Relaxed structures from a DFT study of gaseous Mo(EtCp); name: (ethylcyclopentadienyl)molybdenum

They can include metastable forms and fragments. An ion may have rearranged or come apart. Learned potentials proposed many of the starting structures.

The neutral form of Mo(EtCp) (7 C, 9 H and 1 Mo atoms, sextet), relaxed in ωB97X-D3(BJ):
17
pbc="F F F"
Mo -1.757 -1.13 -0.607
C 0.67 -0.994 -0.41
C 0.043 0.272 -0.17
C 0.104 1.087 1.099
C 0.04 0.267 2.386
C -0.474 0.728 -1.429
C -0.183 -0.249 -2.414
C 0.515 -1.313 -1.784
H 1.196 -1.596 0.331
H -0.716 1.824 1.084
H 1.041 1.673 1.086
H 0.095 0.919 3.272
H -0.9 -0.308 2.439
H 0.874 -0.45 2.45
H -0.968 1.687 -1.593
H -0.455 -0.196 -3.469
H 0.873 -2.221 -2.271

The cation of Mo(EtCp) (7 C, 9 H and 1 Mo atoms, charge +1, triplet), relaxed in ωB97X-D3(BJ):
17
pbc="F F F"
Mo -1.189 0.094 0.835
C -0.571 0.846 -1.109
C 0.509 0.214 -0.379
C 0.956 -1.221 -0.574
C -0.043 -2.096 0.206
C 0.783 1.006 0.802
C -0.129 2.107 0.784
C -0.946 2.01 -0.369
H -0.983 0.535 -2.069
H 1.977 -1.371 -0.195
H 0.955 -1.493 -1.639
H 0.163 -3.175 0.154
H -0.014 -1.869 1.304
H -1.08 -2 -0.207
H 1.574 0.84 1.535
H -0.206 2.878 1.553
H -1.755 2.694 -0.632

The anion of Mo(EtCp) (7 C, 9 H and 1 Mo atoms, charge -1, septet), relaxed in ωB97X-D3(BJ):
17
pbc="F F F"
Mo -1.466 0.316 2.34
C -0.601 -1.203 0.463
C -0.21 0.121 0.112
C -0.632 0.876 -1.123
C 0.276 0.602 -2.331
C 0.751 0.55 1.072
C 0.949 -0.502 2.012
C 0.113 -1.587 1.635
H -1.318 -1.818 -0.084
H -1.672 0.61 -1.377
H -0.638 1.958 -0.907
H -0.051 1.165 -3.223
H 1.317 0.887 -2.107
H 0.275 -0.471 -2.582
H 1.256 1.518 1.074
H 1.621 -0.477 2.872
H 0.027 -2.544 2.154
